Relaxed structures from a DFT study of CH3N(CH3)CH2CH2NCH2 adsorbed on Si-terminated CoSi2(111)

They can include metastable forms and reference structures, such as a clean host or a free molecule. Learned potentials proposed many of the starting structures, and made any amorphous part.

A slab (C5Co36H12N2Si72), relaxed in rev-vdW-DF2 with the first 54 atoms held:
127
Lattice="11.3475 0 0 -5.6737 9.8272 0 0 0 27.5" pbc="T T F"
Si 0 2.184 6
Si 3.783 2.184 6
Si 7.565 2.184 6
Si -1.891 5.46 6
Si 1.891 5.46 6
Si 5.674 5.46 6
Si -3.782 8.735 6
Si 0 8.735 6
Si 3.783 8.735 6
Co 1.891 1.092 6.772
Co 5.674 1.092 6.772
Co 9.456 1.092 6.772
Co 0 4.368 6.772
Co 3.783 4.368 6.772
Co 7.565 4.368 6.772
Co -1.891 7.643 6.772
Co 1.891 7.643 6.772
Co 5.674 7.643 6.772
Si 0 0 7.544
Si 3.783 0 7.544
Si 7.565 0 7.544
Si -1.891 3.276 7.544
Si 1.891 3.276 7.544
Si 5.674 3.276 7.544
Si -3.783 6.552 7.544
Si 0 6.552 7.544
Si 3.783 6.552 7.544
Si 1.891 1.092 9.088
Si 5.674 1.092 9.088
Si 9.456 1.092 9.088
Si 0 4.368 9.088
Si 3.783 4.368 9.088
Si 7.565 4.368 9.088
Si -1.891 7.643 9.088
Si 1.891 7.643 9.088
Si 5.674 7.643 9.088
Co 0 0 9.861
Co 3.783 0 9.861
Co 7.565 0 9.861
Co -1.891 3.276 9.861
Co 1.891 3.276 9.861
Co 5.674 3.276 9.861
Co -3.783 6.552 9.861
Co 0 6.552 9.861
Co 3.783 6.552 9.861
Si 0 2.184 10.633
Si 3.783 2.184 10.633
Si 7.565 2.184 10.633
Si -1.891 5.46 10.633
Si 1.891 5.46 10.633
Si 5.674 5.46 10.633
Si -3.782 8.735 10.633
Si 0 8.735 10.633
Si 3.783 8.735 10.633
Si 1.944 3.248 12.189
Si -1.875 3.273 12.192
Si 5.704 3.258 12.185
Si -3.755 6.532 12.192
Si 0.021 6.538 12.198
Si 3.809 6.532 12.19
Si -5.644 9.811 12.186
Si -1.854 9.807 12.182
Si 1.908 9.818 12.193
Co 0.025 2.181 12.916
Co 7.58 2.181 12.947
Co 1.917 5.434 12.928
Co 5.697 5.44 12.935
Co -3.751 8.715 12.937
Co 3.803 8.722 12.928
Co 3.842 2.153 12.967
Co -1.876 5.455 12.959
Co 0.02 8.721 12.959
Si 1.914 1.083 13.649
Si 9.472 1.084 13.681
Si 3.804 4.345 13.703
Si 0.013 4.364 13.703
Si 7.577 4.36 13.737
Si -1.868 7.645 13.743
Si 1.91 7.627 13.699
Si 5.694 7.628 13.692
Si 5.724 1.062 13.778
Si -0.003 2.193 15.223
Si 1.914 5.425 15.238
Si 5.688 5.467 15.235
Si 3.804 8.714 15.24
Si 3.862 2.126 15.266
Si 7.596 2.196 15.253
Si -1.912 5.481 15.281
Si -3.775 8.713 15.25
Si 0.042 8.736 15.296
Co 1.883 1.09 15.906
Co 9.467 1.093 15.975
Co 3.805 4.315 16.003
Co -0.011 4.378 16.007
Co 1.92 7.593 15.995
Co 5.689 7.629 15.997
Co 7.531 4.345 16.069
Co -1.874 7.697 16.067
Co 5.862 1.013 16.16
Si 0.022 0.004 16.608
Si 1.871 3.271 16.624
Si 3.805 6.503 16.637
Si -1.88 3.276 16.669
Si 0.008 6.547 16.675
Si -3.766 6.555 16.716
Si 3.734 0.071 16.782
Si 5.63 3.289 16.801
Si 2.066 9.699 16.811
N 5.534 1.832 17.976
C 4.226 1.208 18.322
H 3.447 1.982 18.436
H 7.389 2.377 18.788
N 2.315 9.629 19.026
H 9.273 1.502 19.095
C 6.479 1.841 19.106
H 1.483 7.679 19.116
H 3.261 7.737 19.112
H 4.422 9.763 19.075
H 4.29 0.662 19.274
C 9.228 0.475 19.475
C 2.357 8.225 19.496
H 0.285 9.598 19.495
C 6.807 0.453 19.646
H 6.028 2.435 19.922
H 9.262 0.473 20.579
H 2.367 8.209 20.601
H 6.989 0.51 20.736

A slab (C5Co36H12N2Si72), relaxed in rev-vdW-DF2 with the first 54 atoms held:
127
Lattice="11.3475 0 0 -5.6737 9.8272 0 0 0 27.5" pbc="T T F"
Si 0 2.184 6
Si 3.783 2.184 6
Si 7.565 2.184 6
Si -1.891 5.46 6
Si 1.891 5.46 6
Si 5.674 5.46 6
Si -3.782 8.735 6
Si 0 8.735 6
Si 3.783 8.735 6
Co 1.891 1.092 6.772
Co 5.674 1.092 6.772
Co 9.456 1.092 6.772
Co 0 4.368 6.772
Co 3.783 4.368 6.772
Co 7.565 4.368 6.772
Co -1.891 7.643 6.772
Co 1.891 7.643 6.772
Co 5.674 7.643 6.772
Si 0 0 7.544
Si 3.783 0 7.544
Si 7.565 0 7.544
Si -1.891 3.276 7.544
Si 1.891 3.276 7.544
Si 5.674 3.276 7.544
Si -3.783 6.552 7.544
Si 0 6.552 7.544
Si 3.783 6.552 7.544
Si 1.891 1.092 9.088
Si 5.674 1.092 9.088
Si 9.456 1.092 9.088
Si 0 4.368 9.088
Si 3.783 4.368 9.088
Si 7.565 4.368 9.088
Si -1.891 7.643 9.088
Si 1.891 7.643 9.088
Si 5.674 7.643 9.088
Co 0 0 9.861
Co 3.783 0 9.861
Co 7.565 0 9.861
Co -1.891 3.276 9.861
Co 1.891 3.276 9.861
Co 5.674 3.276 9.861
Co -3.783 6.552 9.861
Co 0 6.552 9.861
Co 3.783 6.552 9.861
Si 0 2.184 10.633
Si 3.783 2.184 10.633
Si 7.565 2.184 10.633
Si -1.891 5.46 10.633
Si 1.891 5.46 10.633
Si 5.674 5.46 10.633
Si -3.782 8.735 10.633
Si 0 8.735 10.633
Si 3.783 8.735 10.633
Si -1.861 3.257 12.186
Si 1.908 3.267 12.193
Si 5.703 3.264 12.189
Si -3.734 6.521 12.187
Si 0.036 6.529 12.183
Si 3.801 6.541 12.2
Si -5.664 9.817 12.191
Si -1.864 9.812 12.185
Si 1.921 9.816 12.192
Co 0.011 2.172 12.947
Co 3.805 2.174 12.93
Co 7.592 2.176 12.937
Co 5.707 5.452 12.926
Co -3.769 8.716 12.913
Co 0.032 8.72 12.937
Co -1.84 5.424 12.963
Co 1.91 5.449 12.969
Co 3.794 8.729 12.957
Si -1.874 7.629 13.639
Si 1.906 1.084 13.677
Si 5.697 1.085 13.694
Si 9.468 1.09 13.741
Si 3.806 4.362 13.698
Si 7.592 4.362 13.705
Si 1.902 7.626 13.738
Si 5.682 7.636 13.7
Si 0.045 4.339 13.777
Si 3.817 2.179 15.245
Si 7.565 2.176 15.241
Si 5.711 5.461 15.235
Si -3.793 8.736 15.217
Si 0.007 2.151 15.252
Si -1.814 5.421 15.259
Si 1.902 5.425 15.311
Si 0.023 8.746 15.251
Si 3.754 8.751 15.278
Co -1.896 7.656 15.893
Co 1.903 1.085 15.967
Co 5.696 1.091 16
Co 3.84 4.37 15.993
Co 7.612 4.38 16.008
Co 5.66 7.651 16.002
Co 9.459 1.142 16.075
Co 1.859 7.612 16.058
Co 0.133 4.243 16.151
Si -3.788 6.576 16.62
Si -1.887 9.806 16.607
Si 5.718 3.292 16.654
Si -0.08 6.557 16.744
Si 3.792 6.55 16.667
Si -5.666 9.817 16.657
Si 1.898 9.816 16.719
Si 2.059 3.218 16.772
Si 9.421 3.325 16.804
N -0.732 4.126 18.019
C -0.799 5.592 18.304
H -1.845 5.916 18.453
H 0.693 1.591 18.638
N 2.083 3.127 18.846
H 4.137 2.606 18.863
H 1.628 5.205 18.941
H 3.006 1.225 18.969
C -0.448 3.334 19.244
H 3.325 4.781 19.218
H -0.25 5.818 19.232
C 3.194 2.252 19.302
C 0.808 2.481 19.279
H -1.279 2.629 19.427
C 2.29 4.478 19.421
H -0.449 4.035 20.093
H 0.935 2.13 20.32
H 3.252 2.288 20.402
H 2.112 4.454 20.509

A slab (C5Co36H12N2Si72), relaxed in rev-vdW-DF2 with the first 54 atoms held:
127
Lattice="11.3475 0 0 -5.6737 9.8272 0 0 0 27.5" pbc="T T F"
Si 0 2.184 6
Si 3.783 2.184 6
Si 7.565 2.184 6
Si -1.891 5.46 6
Si 1.891 5.46 6
Si 5.674 5.46 6
Si -3.782 8.735 6
Si 0 8.735 6
Si 3.783 8.735 6
Co 1.891 1.092 6.772
Co 5.674 1.092 6.772
Co 9.456 1.092 6.772
Co 0 4.368 6.772
Co 3.783 4.368 6.772
Co 7.565 4.368 6.772
Co -1.891 7.643 6.772
Co 1.891 7.643 6.772
Co 5.674 7.643 6.772
Si 0 0 7.544
Si 3.783 0 7.544
Si 7.565 0 7.544
Si -1.891 3.276 7.544
Si 1.891 3.276 7.544
Si 5.674 3.276 7.544
Si -3.783 6.552 7.544
Si 0 6.552 7.544
Si 3.783 6.552 7.544
Si 1.891 1.092 9.088
Si 5.674 1.092 9.088
Si 9.456 1.092 9.088
Si 0 4.368 9.088
Si 3.783 4.368 9.088
Si 7.565 4.368 9.088
Si -1.891 7.643 9.088
Si 1.891 7.643 9.088
Si 5.674 7.643 9.088
Co 0 0 9.861
Co 3.783 0 9.861
Co 7.565 0 9.861
Co -1.891 3.276 9.861
Co 1.891 3.276 9.861
Co 5.674 3.276 9.861
Co -3.783 6.552 9.861
Co 0 6.552 9.861
Co 3.783 6.552 9.861
Si 0 2.184 10.633
Si 3.783 2.184 10.633
Si 7.565 2.184 10.633
Si -1.891 5.46 10.633
Si 1.891 5.46 10.633
Si 5.674 5.46 10.633
Si -3.782 8.735 10.633
Si 0 8.735 10.633
Si 3.783 8.735 10.633
Si -1.87 3.26 12.19
Si 1.892 3.256 12.198
Si 5.714 3.256 12.193
Si -3.757 6.537 12.187
Si 0.033 6.529 12.184
Si 3.814 6.563 12.196
Si -5.653 9.816 12.19
Si -1.861 9.82 12.185
Si 1.919 9.814 12.185
Co 3.8 2.181 12.925
Co -1.867 5.445 12.923
Co 5.701 5.445 12.93
Co 1.927 5.452 12.932
Co -3.756 8.728 12.918
Co 0.029 8.711 12.915
Co -0.011 2.156 12.978
Co 7.611 2.157 12.971
Co 3.802 8.755 12.982
Si 1.908 1.084 13.703
Si 5.689 1.078 13.675
Si 0.024 4.366 13.698
Si 3.811 4.357 13.712
Si 7.583 4.353 13.71
Si -1.876 7.631 13.688
Si 1.909 7.638 13.723
Si 5.696 7.633 13.693
Si 9.467 1.085 13.827
Si 3.796 2.182 15.245
Si -1.876 5.468 15.223
Si 1.933 5.479 15.245
Si -3.738 8.716 15.212
Si -0.026 8.696 15.201
Si -0.012 2.167 15.292
Si 7.586 2.151 15.283
Si 5.704 5.454 15.253
Si 3.784 8.752 15.297
Co 1.892 1.091 16.003
Co 5.674 1.066 15.952
Co 7.569 4.334 16.013
Co 0.047 4.383 15.992
Co 3.82 4.362 16.022
Co -1.885 7.624 16.004
Co 1.905 7.663 16.042
Co 5.696 7.652 15.979
Co 9.448 1.102 16.349
Si -1.835 3.407 16.645
Si 1.914 3.283 16.656
Si 3.804 6.546 16.686
Si 7.57 6.537 16.68
Si 0.013 6.556 16.689
Si -5.58 9.787 16.67
Si -1.888 9.817 16.657
Si 5.673 3.228 16.768
Si 1.72 9.769 16.776
N 8.4 0.792 18.074
C 9.723 0.301 18.242
H 4.09 9.032 18.338
H 8.202 2.852 18.551
H 3.865 1.921 18.828
H 5.981 0.952 18.913
N 5.676 3.021 18.908
H 10.296 0.829 19.015
C 7.952 1.867 18.993
H 3.676 3.68 19.074
H 7.203 4.474 19.208
H 5.544 5.108 19.152
C 4.275 2.802 19.342
C 6.468 1.834 19.359
C 6.169 4.28 19.515
H 8.553 1.764 19.908
H 4.249 2.641 20.434
H 6.355 1.776 20.456
H 6.1 4.218 20.616

A slab (C5Co36H12N2Si72), relaxed in rev-vdW-DF2 with the first 54 atoms held:
127
Lattice="11.3475 0 0 -5.6737 9.8272 0 0 0 27.5" pbc="T T F"
Si 0 2.184 6
Si 3.783 2.184 6
Si 7.565 2.184 6
Si -1.891 5.46 6
Si 1.891 5.46 6
Si 5.674 5.46 6
Si -3.782 8.735 6
Si 0 8.735 6
Si 3.783 8.735 6
Co 1.891 1.092 6.772
Co 5.674 1.092 6.772
Co 9.456 1.092 6.772
Co 0 4.368 6.772
Co 3.783 4.368 6.772
Co 7.565 4.368 6.772
Co -1.891 7.643 6.772
Co 1.891 7.643 6.772
Co 5.674 7.643 6.772
Si 0 0 7.544
Si 3.783 0 7.544
Si 7.565 0 7.544
Si -1.891 3.276 7.544
Si 1.891 3.276 7.544
Si 5.674 3.276 7.544
Si -3.783 6.552 7.544
Si 0 6.552 7.544
Si 3.783 6.552 7.544
Si 1.891 1.092 9.088
Si 5.674 1.092 9.088
Si 9.456 1.092 9.088
Si 0 4.368 9.088
Si 3.783 4.368 9.088
Si 7.565 4.368 9.088
Si -1.891 7.643 9.088
Si 1.891 7.643 9.088
Si 5.674 7.643 9.088
Co 0 0 9.861
Co 3.783 0 9.861
Co 7.565 0 9.861
Co -1.891 3.276 9.861
Co 1.891 3.276 9.861
Co 5.674 3.276 9.861
Co -3.783 6.552 9.861
Co 0 6.552 9.861
Co 3.783 6.552 9.861
Si 0 2.184 10.633
Si 3.783 2.184 10.633
Si 7.565 2.184 10.633
Si -1.891 5.46 10.633
Si 1.891 5.46 10.633
Si 5.674 5.46 10.633
Si -3.782 8.735 10.633
Si 0 8.735 10.633
Si 3.783 8.735 10.633
Si 5.725 3.245 12.189
Si -1.855 3.254 12.181
Si 1.913 3.264 12.198
Si -3.754 6.534 12.186
Si 0.031 6.538 12.192
Si 3.793 6.54 12.192
Si -5.658 9.818 12.193
Si -1.861 9.814 12.19
Si 1.922 9.81 12.185
Co 3.818 2.175 12.927
Co -1.858 5.443 12.937
Co 5.688 5.441 12.917
Co -3.761 8.724 12.928
Co 0.029 8.725 12.935
Co 3.793 8.724 12.947
Co 7.621 2.149 12.967
Co 0.022 2.174 12.959
Co 1.902 5.449 12.959
Si 7.583 4.353 13.649
Si 1.915 1.085 13.698
Si 5.704 1.085 13.703
Si 0.01 4.347 13.743
Si 3.792 4.359 13.703
Si -1.868 7.634 13.692
Si 1.904 7.637 13.737
Si 5.689 7.634 13.682
Si 9.507 1.063 13.778
Si 3.825 2.183 15.238
Si 5.665 5.459 15.223
Si -3.754 8.728 15.24
Si 0 8.72 15.235
Si 0.02 2.147 15.296
Si 7.655 2.145 15.265
Si -1.869 5.464 15.25
Si 1.862 5.467 15.281
Si 3.786 8.703 15.253
Co 7.562 4.377 15.906
Co 1.951 1.093 15.993
Co 5.731 1.099 16.002
Co 3.768 4.373 16.007
Co -1.871 7.638 15.997
Co 5.678 7.636 15.977
Co -0.039 4.326 16.068
Co 1.893 7.683 16.068
Co 9.618 0.968 16.159
Si 3.836 0.006 16.637
Si 5.667 3.296 16.624
Si 7.573 6.531 16.609
Si 1.899 3.272 16.674
Si 0.004 6.535 16.716
Si 3.788 6.542 16.67
Si 7.532 0.031 16.8
Si 9.37 3.282 16.783
Si -5.474 9.744 16.812
N 8.746 0.841 17.975
C 8.629 2.285 18.322
H 7.569 2.572 18.433
H 3.535 8.787 18.782
N -5.285 9.575 19.027
C 9.211 0.015 19.103
H 1.638 1.461 19.116
H 5.257 7.603 19.102
H -4.323 7.695 19.071
H -3.176 9.731 19.11
H 9.131 2.503 19.276
C 1.617 0.431 19.496
H -0.617 1.508 19.506
C 6.12 8.166 19.476
C 10.573 0.43 19.649
H 8.469 0.103 19.919
H 1.636 0.431 20.601
H 6.147 8.138 20.58
H 10.614 0.237 20.738

A slab (C5Co36H12N2Si72), relaxed in rev-vdW-DF2 with the first 54 atoms held:
127
Lattice="11.3475 0 0 -5.6737 9.8272 0 0 0 27.5" pbc="T T F"
Si 0 2.184 6
Si 3.783 2.184 6
Si 7.565 2.184 6
Si -1.891 5.46 6
Si 1.891 5.46 6
Si 5.674 5.46 6
Si -3.782 8.735 6
Si 0 8.735 6
Si 3.783 8.735 6
Co 1.891 1.092 6.772
Co 5.674 1.092 6.772
Co 9.456 1.092 6.772
Co 0 4.368 6.772
Co 3.783 4.368 6.772
Co 7.565 4.368 6.772
Co -1.891 7.643 6.772
Co 1.891 7.643 6.772
Co 5.674 7.643 6.772
Si 0 0 7.544
Si 3.783 0 7.544
Si 7.565 0 7.544
Si -1.891 3.276 7.544
Si 1.891 3.276 7.544
Si 5.674 3.276 7.544
Si -3.783 6.552 7.544
Si 0 6.552 7.544
Si 3.783 6.552 7.544
Si 1.891 1.092 9.088
Si 5.674 1.092 9.088
Si 9.456 1.092 9.088
Si 0 4.368 9.088
Si 3.783 4.368 9.088
Si 7.565 4.368 9.088
Si -1.891 7.643 9.088
Si 1.891 7.643 9.088
Si 5.674 7.643 9.088
Co 0 0 9.861
Co 3.783 0 9.861
Co 7.565 0 9.861
Co -1.891 3.276 9.861
Co 1.891 3.276 9.861
Co 5.674 3.276 9.861
Co -3.783 6.552 9.861
Co 0 6.552 9.861
Co 3.783 6.552 9.861
Si 0 2.184 10.633
Si 3.783 2.184 10.633
Si 7.565 2.184 10.633
Si -1.891 5.46 10.633
Si 1.891 5.46 10.633
Si 5.674 5.46 10.633
Si -3.782 8.735 10.633
Si 0 8.735 10.633
Si 3.783 8.735 10.633
Si -1.854 3.249 12.189
Si 5.7 3.25 12.196
Si 1.917 3.251 12.2
Si -3.747 6.532 12.187
Si 3.805 6.535 12.192
Si 0.034 6.551 12.193
Si -5.648 9.809 12.191
Si -1.858 9.817 12.183
Si 1.919 9.819 12.185
Co 7.601 2.172 12.932
Co -1.855 5.435 12.925
Co 1.912 5.446 12.941
Co 5.699 5.444 12.927
Co -3.754 8.722 12.934
Co 3.796 8.722 12.935
Co 0.02 2.154 12.954
Co 3.806 2.165 12.961
Co 0.036 8.741 12.957
Si 1.917 1.073 13.721
Si 5.704 1.096 13.741
Si 9.468 1.067 13.742
Si 0.024 4.343 13.717
Si 3.797 4.354 13.711
Si 7.589 4.358 13.701
Si -1.859 7.632 13.669
Si 1.905 7.632 13.729
Si 5.69 7.634 13.691
Si 7.622 2.199 15.223
Si -1.858 5.426 15.235
Si 5.696 5.467 15.228
Si -3.778 8.7 15.244
Si 3.801 8.702 15.234
Si -0.004 2.124 15.273
Si 3.848 2.144 15.29
Si 1.899 5.462 15.259
Si 0.023 8.768 15.273
Co -1.883 7.604 15.936
Co 1.945 1.054 16.029
Co 0.027 4.319 16.027
Co 3.776 4.358 16.016
Co 7.604 4.365 16.012
Co 5.682 7.626 15.996
Co 9.378 1.024 16.087
Co 5.787 1.192 16.076
Co 1.883 7.659 16.056
Si 5.682 3.404 16.638
Si 1.904 3.247 16.686
Si -1.865 3.254 16.692
Si -3.763 6.547 16.683
Si -0.004 6.519 16.651
Si 3.782 6.542 16.665
Si -5.658 9.818 16.656
Si -1.848 9.753 16.73
Si 2.026 9.612 17.158
N 6.241 0.643 17.954
C 4.939 0.019 18.343
H 7.6 2.114 18.616
H -0.614 8.834 18.768
C 6.793 1.485 19.03
H 4.457 0.665 19.097
H 4.704 9.179 19.202
H 9.847 1.043 19.345
H 6.019 2.154 19.441
H 3.155 7.392 19.431
N 2.631 9.432 19.475
H 1.422 7.705 19.648
C 9.69 0.026 19.729
C 2.427 8.047 19.928
C 7.341 0.543 20.1
H 0.839 9.79 20.533
H 4.237 9.824 20.813
H 7.823 1.106 20.918
H 2.555 7.969 21.025
